Relaxed surfaces of TmMg7 (Cmcm)

Miller indices refer to the conventional cell with roughly a = 6.5 Å, b = 22.3 Å, c = 5.2 Å. A slab's termination, or an adsorbate's site, needn't be the most stable one. Unless it was free, the lattice is the bulk crystal's, which may come from another functional.

A (001) slab (28 Mg and 4 Tm atoms), relaxed in RPBE:
32
Lattice="6.609 0 0 3.3045 11.3692 0 0 0 23.1719" pbc="T T F"
Mg 3.305 0.9 7.566
Mg 1.699 3.667 7.593
Mg 4.91 3.667 7.593
Mg 6.609 6.773 7.61
Mg 4.958 9.491 7.584
Mg 8.26 9.491 7.584
Mg 6.609 0.924 7.659
Tm 3.305 6.565 7.699
Tm 6.609 4.807 10.191
Mg 6.609 10.473 10.241
Mg 1.651 1.825 10.264
Mg 4.958 1.825 10.264
Mg 3.305 4.598 10.296
Mg 4.973 7.671 10.291
Mg 8.245 7.671 10.291
Mg 3.305 10.359 10.262
Mg 3.305 0.896 12.931
Mg 6.609 1.01 12.91
Mg 1.669 3.698 12.881
Mg 4.94 3.698 12.881
Mg 6.609 6.771 12.876
Mg 4.956 9.544 12.908
Mg 8.262 9.544 12.908
Tm 3.305 6.563 12.981
Tm 6.609 4.804 15.473
Mg 3.305 10.445 15.513
Mg 1.653 1.878 15.588
Mg 4.956 1.878 15.588
Mg 3.305 4.596 15.562
Mg 5.003 7.702 15.579
Mg 8.215 7.702 15.579
Mg 6.609 10.469 15.606

A (001) slab with H added as an adsorbate (1 H, 28 Mg and 4 Tm atoms), relaxed in RPBE with the first 16 atoms held:
33
Lattice="6.609 0 0 3.3045 11.3692 0 0 0 23.1719" pbc="T T F"
Mg 3.305 0.9 6.316
Mg 1.699 3.667 6.343
Mg 4.91 3.667 6.343
Mg 4.958 9.491 6.334
Mg 8.26 9.491 6.334
Mg 6.609 0.924 6.409
Tm 3.305 6.565 6.449
Mg 6.609 6.773 6.36
Tm 6.609 4.807 8.941
Mg 1.651 1.825 9.014
Mg 4.958 1.825 9.014
Mg 3.305 4.598 9.046
Mg 4.973 7.671 9.041
Mg 8.245 7.671 9.041
Mg 3.305 10.359 9.012
Mg 6.609 10.473 8.991
Mg 1.67 3.699 11.624
Mg 4.94 3.699 11.624
Mg 6.609 6.779 11.592
Mg 3.305 0.916 11.664
Mg 6.609 0.998 11.658
Mg 4.958 9.55 11.669
Mg 8.26 9.55 11.669
Tm 3.305 6.56 11.754
Tm 6.609 4.884 14.21
Mg 1.647 1.9 14.322
Mg 4.962 1.9 14.322
Mg 3.305 4.574 14.282
Mg 4.987 7.711 14.314
Mg 8.231 7.711 14.314
Mg 3.305 10.463 14.291
Mg 6.609 10.553 14.312
H 6.609 6.792 15.225

A (001) slab with H added as an adsorbate (1 H, 28 Mg and 4 Tm atoms), relaxed in RPBE with the first 16 atoms held:
33
Lattice="6.609 0 0 3.3045 11.3692 0 0 0 23.1719" pbc="T T F"
Mg 3.305 0.9 6.316
Mg 1.699 3.667 6.343
Mg 4.91 3.667 6.343
Mg 4.958 9.491 6.334
Mg 8.26 9.491 6.334
Mg 6.609 0.924 6.409
Tm 3.305 6.565 6.449
Mg 6.609 6.773 6.36
Tm 6.609 4.807 8.941
Mg 1.651 1.825 9.014
Mg 4.958 1.825 9.014
Mg 3.305 4.598 9.046
Mg 4.973 7.671 9.041
Mg 8.245 7.671 9.041
Mg 3.305 10.359 9.012
Mg 6.609 10.473 8.991
Mg 1.663 3.694 11.63
Mg 4.946 3.694 11.63
Mg 6.609 6.755 11.625
Mg 4.973 9.54 11.648
Mg 8.245 9.54 11.648
Mg 3.305 0.902 11.662
Mg 6.609 1.003 11.666
Tm 3.305 6.587 11.725
Tm 6.609 4.733 14.235
Mg 3.305 10.418 14.228
Mg 1.641 1.897 14.334
Mg 4.968 1.897 14.334
Mg 3.305 4.618 14.266
Mg 5.016 7.697 14.327
Mg 8.202 7.697 14.327
Mg 6.609 10.491 14.368
H 6.609 2.826 15.211
